Relaxed surfaces of WS4Si (Pca21)

Miller indices refer to the conventional cell with roughly a = 6.2 Å, b = 16.2 Å, c = 5.4 Å. A slab's termination, or an adsorbate's site, needn't be the most stable one. Unless it was free, the lattice is the bulk crystal's, which may come from another functional.

A (010) slab (16 S, 4 Si and 4 W atoms), relaxed in r2SCAN+rVV10 with the first 6 atoms held:
24
Lattice="5.4635 0 0 0 6.2023 0 0 0 27.3297" pbc="T T F"
S 0.093 0.367 13.487
S 2.825 2.734 13.487
Si 4.188 1.547 14.594
Si 1.456 1.554 14.594
S 2.82 0.351 15.689
S 0.088 2.75 15.689
S 1.707 0.777 7.095
S 4.438 2.324 7.095
S 1.707 3.876 7.094
S 4.439 5.428 7.094
W 5.355 0.774 8.675
W 2.623 2.327 8.675
W 5.353 3.876 8.669
W 2.621 5.428 8.669
S 1.703 3.88 10.248
S 4.435 5.424 10.248
S 1.711 0.775 10.251
S 4.442 2.326 10.251
S 2.817 3.468 17.911
S 0.085 5.835 17.911
Si 1.451 4.652 19.036
Si 4.183 4.652 19.036
S 0.085 3.487 20.176
S 2.817 5.816 20.176

A (010) slab (16 S, 4 Si and 4 W atoms), relaxed in r2SCAN+rVV10:
24
Lattice="5.4635 0 0 0 6.2023 0 0 0 28.2488" pbc="T T F"
S 2.818 3.489 7.01
S 0.086 5.815 7.01
Si 4.185 4.65 8.154
Si 1.453 4.654 8.154
S 0.088 3.487 9.298
S 2.82 5.817 9.298
S 1.729 0.78 12.549
S 4.46 2.321 12.549
S 1.736 3.875 12.544
S 4.468 5.429 12.544
W 5.379 0.774 14.129
W 2.648 2.327 14.129
W 5.379 3.875 14.119
W 2.648 5.428 14.119
S 1.736 0.774 15.704
S 4.468 2.327 15.704
S 1.729 3.881 15.7
S 4.46 5.422 15.7
S 0.088 0.386 18.951
S 2.82 2.716 18.951
Si 4.185 1.549 20.094
Si 1.453 1.553 20.094
S 2.818 0.388 21.239
S 0.086 2.713 21.239

A (010) slab (32 S, 8 Si and 8 W atoms), relaxed in r2SCAN+rVV10 with the first 28 atoms held:
48
Lattice="5.4635 0 0 0 6.2023 0 0 0 42.9086" pbc="T T F"
S 0.093 0.367 13.487
S 2.825 2.734 13.487
Si 4.188 1.547 14.594
Si 1.456 1.554 14.594
S 2.82 0.351 15.689
S 0.088 2.75 15.689
S 2.82 3.452 17.759
S 0.088 5.851 17.759
Si 4.188 4.648 18.853
Si 1.456 4.655 18.853
S 0.093 3.468 19.96
S 2.825 5.835 19.96
S 1.736 3.874 22.949
S 4.467 5.43 22.949
S 1.723 0.785 22.955
S 4.454 2.317 22.955
W 5.376 0.773 24.521
W 2.645 2.328 24.521
W 5.376 3.874 24.505
W 2.645 5.429 24.505
S 1.736 0.773 26.077
S 4.467 2.329 26.077
S 1.723 3.886 26.071
S 4.454 5.418 26.071
S 0.093 0.367 29.066
S 2.825 2.734 29.066
Si 4.188 1.547 30.173
Si 1.456 1.554 30.173
S 1.728 0.778 7.107
S 4.46 2.324 7.107
S 1.729 3.875 7.105
S 4.46 5.428 7.105
W 5.376 0.775 8.686
W 2.644 2.327 8.686
W 5.374 3.876 8.68
W 2.643 5.428 8.68
S 1.732 0.775 10.262
S 4.464 2.326 10.262
S 1.724 3.88 10.259
S 4.456 5.424 10.259
S 2.82 0.353 31.285
S 0.088 2.748 31.285
S 2.819 3.468 33.499
S 0.088 5.836 33.499
Si 1.454 4.652 34.625
Si 4.185 4.652 34.625
S 0.088 3.487 35.764
S 2.819 5.817 35.764
